Relaxed surfaces of SrGe2 (P63mc)

Miller indices refer to the conventional cell with roughly a = 4.1 Å, c = 10.5 Å. A slab's termination, or an adsorbate's site, needn't be the most stable one. Unless it was free, the lattice is the bulk crystal's, which may come from another functional.

A (10-11) slab (40 Ge and 20 Sr atoms), relaxed in r2SCAN+rVV10 with the first 30 atoms held:
60
Lattice="4.0847 0 0 0 22.4605 0 0 0 32.1869" pbc="T T F"
Ge 2.042 4.174 12.099
Ge 0 15.404 12.099
Ge 0 9.603 12.658
Ge 2.042 20.833 12.658
Ge 0 2.827 12.894
Ge 2.042 14.057 12.894
Sr 2.042 11.153 14.415
Sr 0 22.383 14.415
Ge 0 7.885 14.573
Ge 2.042 19.115 14.573
Sr 2.042 5.352 14.974
Sr 0 16.582 14.974
Ge 0 3.059 15.456
Ge 2.042 14.29 15.456
Ge 2.042 8.489 16.016
Ge 0 19.719 16.016
Ge 2.042 1.713 16.251
Ge 0 12.943 16.251
Sr 0 10.038 17.772
Sr 2.042 21.268 17.772
Ge 2.042 6.771 17.93
Ge 0 18.001 17.93
Sr 0 4.237 18.332
Sr 2.042 15.468 18.332
Ge 2.042 1.945 18.813
Ge 0 13.175 18.813
Ge 0 7.375 19.373
Ge 2.042 18.605 19.373
Ge 0 0.599 19.609
Ge 2.042 11.829 19.609
Sr 0 1.935 7.67
Ge 2.042 21.694 7.852
Sr 2.042 7.314 8.101
Sr 0 19.07 8.089
Ge 0 9.629 8.353
Ge 0 5.03 8.504
Ge 2.042 16.549 8.542
Ge 2.042 10.665 9.296
Ge 0 21.968 9.408
Ge 2.042 3.924 9.525
Ge 0 15.668 9.599
Sr 0 12.362 10.842
Sr 2.042 1.048 11.065
Ge 2.042 8.932 11.246
Ge 0 20.253 11.232
Sr 0 6.426 11.46
Sr 2.042 17.745 11.588
Sr 2.042 8.804 21.07
Ge 0 5.712 21.344
Ge 2.042 17.062 21.343
Sr 0 19.91 21.36
Sr 2.042 3.144 21.78
Sr 0 13.974 21.835
Ge 0 0.938 22.212
Ge 2.042 11.783 22.282
Ge 2.042 22.011 22.362
Ge 0 16.932 22.75
Ge 2.042 6.128 22.824
Ge 0 10.538 22.966
Sr 0 7.734 24.288

A (10-16) slab (28 Ge and 14 Sr atoms), relaxed in r2SCAN+rVV10 with the first 24 atoms held:
42
Lattice="4.0847 0 0 0 23.7507 0 0 0 30.2976" pbc="T T F"
Ge 0 7.351 12.322
Ge 0 4.782 12.463
Ge 2.042 16.657 12.463
Sr 0 23.296 12.543
Ge 0 18.172 12.852
Sr 0 10.366 13.073
Ge 2.042 4.19 13.91
Ge 2.042 1.621 14.05
Ge 0 13.496 14.05
Sr 2.042 20.134 14.131
Ge 2.042 15.011 14.439
Sr 2.042 7.205 14.66
Ge 0 1.028 15.497
Ge 2.042 10.335 15.638
Ge 0 22.21 15.638
Sr 0 16.973 15.718
Ge 0 11.85 16.027
Sr 0 4.044 16.248
Ge 2.042 21.618 17.085
Ge 0 7.174 17.225
Ge 2.042 19.049 17.225
Sr 2.042 13.812 17.306
Ge 2.042 8.689 17.614
Sr 2.042 0.883 17.835
Ge 2.042 4.154 7.972
Ge 0 2.823 8.275
Ge 2.042 23.07 9.307
Sr 0 6.253 9.369
Ge 0 0.741 9.638
Sr 2.042 2.776 10.976
Ge 2.042 8.27 11.103
Ge 0 19.932 11.094
Ge 2.042 21.35 11.15
Ge 0 18.492 18.688
Ge 0 15.949 18.835
Sr 0 10.52 18.93
Sr 0 21.475 19.392
Ge 2.042 15.227 20.212
Ge 2.042 12.715 20.512
Sr 2.042 18.175 20.985
Ge 0 11.872 21.795
Sr 0 14.799 22.468

A (10-15) slab (24 Ge and 12 Sr atoms), relaxed in r2SCAN+rVV10 with the first 18 atoms held:
36
Lattice="4.0847 0 0 2.0424 20.6506 0 0 0 29.2727" pbc="T T F"
Ge 4.085 8.05 11.927
Ge 4.085 5.5 12.265
Sr 4.085 11.115 12.444
Sr 4.085 0.284 12.748
Ge 4.085 14.31 13.177
Ge 2.042 15.851 13.449
Ge 2.042 5.02 13.753
Ge 2.042 2.47 14.09
Sr 2.042 8.085 14.269
Sr 4.085 17.905 14.574
Ge 2.042 11.281 15.003
Ge 4.085 12.821 15.275
Ge 4.085 1.991 15.579
Ge 2.042 20.091 15.916
Sr 4.085 5.055 16.095
Sr 2.042 14.875 16.4
Ge 4.085 8.251 16.829
Ge 2.042 9.791 17.101
Ge 2.042 4.524 7.84
Ge 4.085 3.219 8.245
Sr 4.085 6.723 9.068
Ge 4.085 20.452 9.532
Ge 4.085 1.249 9.762
Ge 2.042 8.873 10.641
Sr 2.042 3.379 10.937
Ge 2.042 17.452 11.537
Ge 4.085 18.874 11.51
Ge 4.085 19.61 17.416
Ge 4.085 17.095 17.759
Sr 2.042 1.952 17.887
Sr 4.085 11.715 18.272
Ge 2.042 16.488 19.191
Ge 2.042 14.012 19.687
Sr 2.042 19.484 19.738
Ge 4.085 13.271 21.033
Sr 4.085 16.24 21.477

A (31-40) slab (44 Ge and 22 Sr atoms), relaxed in r2SCAN+rVV10:
66
Lattice="10.6586 0 0 0 14.7276 0 0 0 27.1734" pbc="T T F"
Ge 0.902 12.404 8.266
Sr 8.217 12.313 8.404
Sr 2.595 9.855 8.617
Ge 10.44 14.494 8.559
Ge 5.774 10.281 9.093
Ge 1.143 1.739 9.302
Sr 8.258 1.762 9.326
Ge 10.539 3.882 9.332
Ge 0.038 8.001 9.508
Ge 5.713 7.952 9.651
Sr 3.091 14.082 9.807
Ge 6.288 14.222 9.99
Ge 1.156 5.832 10.073
Sr 8.26 5.862 10.079
Ge 10.635 11.865 10.619
Sr 3.158 3.51 10.785
Ge 6.335 3.494 10.915
Ge 5.618 12.004 10.871
Ge 0.989 9.578 11.236
Sr 8.325 9.642 11.246
Ge 0.05 1.08 11.596
Ge 5.552 1.206 11.684
Sr 3.19 7.401 11.772
Ge 6.384 7.407 12.042
Ge 1.072 13.543 12.212
Sr 8.426 13.6 12.309
Ge 0.026 5.049 12.375
Ge 5.463 5.1 12.637
Sr 3.109 11.29 12.865
Ge 1.088 2.836 13.136
Ge 6.424 11.339 13.171
Sr 8.409 2.87 13.27
Ge 0.04 9.069 13.509
Ge 5.369 9.057 13.665
Sr 3.08 0.529 13.903
Ge 6.417 0.562 14.038
Ge 1.095 6.787 14.002
Sr 8.439 6.837 14.309
Ge 0.133 13.026 14.536
Ge 5.355 13.077 14.798
Sr 3.097 4.526 14.864
Ge 6.401 4.584 14.961
Ge 1.055 10.72 15.132
Sr 8.519 10.725 15.402
Ge 0.223 2.193 15.49
Ge 5.379 2.318 15.577
Sr 2.996 8.485 15.928
Ge 6.319 8.548 15.938
Ge 0.288 6.122 16.303
Ge 1.006 14.633 16.259
Sr 8.487 14.616 16.389
Ge 5.306 6.261 16.554
Sr 2.93 12.264 17.094
Ge 6.485 12.295 17.101
Ge 0.959 3.904 17.184
Sr 8.42 4.045 17.367
Ge 0.384 10.175 17.522
Ge 5.367 10.125 17.666
Sr 2.928 1.637 17.848
Ge 5.21 14.244 17.841
Ge 6.472 1.659 17.871
Ge 0.445 7.845 18.08
Ge 5.11 3.632 18.614
Sr 7.924 8.272 18.557
Sr 2.888 5.814 18.769
Ge 6.231 5.722 18.907

A (31-41) slab (44 Ge and 22 Sr atoms), relaxed in r2SCAN+rVV10 with the first 26 atoms held:
66
Lattice="11.4145 0 0 -5.1161 13.8105 0 0 0 26.6353" pbc="T T F"
Sr 1.385 4.138 11.236
Ge -2.697 9.27 11.376
Ge 4.472 5.281 11.539
Ge 10.681 0.937 11.608
Ge 4.243 2.78 12.096
Sr 4.169 11.814 12.05
Sr -0.076 7.825 12.213
Ge -4.159 12.957 12.353
Ge 3.01 8.968 12.516
Ge 9.22 4.624 12.585
Sr 7.823 1.69 13.027
Ge 2.781 6.467 13.073
Sr -1.538 11.511 13.19
Ge -0.505 2.833 13.33
Ge 1.548 12.655 13.493
Ge 7.758 8.31 13.562
Sr 6.362 5.377 14.004
Ge 1.32 10.154 14.05
Sr 2.116 1.388 14.167
Ge -1.966 6.52 14.307
Ge 5.203 2.531 14.47
Ge 6.296 11.997 14.539
Ge 4.974 0.03 15.027
Sr 4.9 9.064 14.981
Sr 0.654 5.075 15.144
Ge -3.428 10.207 15.284
Sr 4.839 10.836 8.118
Sr 0.423 6.655 8.198
Ge -3.497 12.015 8.421
Ge 3.556 8.085 8.479
Ge 6.144 13.612 8.518
Ge -1.374 3.849 8.595
Sr 8.437 0.862 9.092
Sr -0.876 10.556 9.211
Ge 0.194 2.071 9.348
Ge -2.568 7.562 9.491
Ge 2.149 11.771 9.461
Ge 3.069 6.061 9.647
Sr 7.061 4.573 9.837
Sr 2.843 0.538 10.119
Ge 2.047 9.327 10.154
Ge -1.368 5.539 10.443
Ge 5.843 1.714 10.466
Ge 7.052 11.071 10.636
Sr 5.668 8.116 10.915
Ge 0.674 13.038 11.087
Ge 3.691 6.237 15.448
Ge 10.076 1.921 15.544
Ge 3.488 3.712 15.992
Sr 3.445 12.675 16.09
Ge 0.115 0.037 16.322
Ge 8.642 5.543 16.432
Sr -1.025 8.488 16.537
Ge 2.273 9.822 16.467
Ge 2.021 7.383 16.933
Sr 6.978 2.688 17.114
Ge 10.002 3.737 17.333
Ge 0.378 11.154 17.308
Sr -2.608 12.209 17.408
Ge 0.874 13.564 17.436
Ge 7.166 9.366 17.52
Ge 3.973 1.035 18.103
Sr 1.181 2.378 18.1
Ge 7.704 7.092 18.068
Ge 4.244 3.395 18.431
Sr 4.716 6.399 18.368
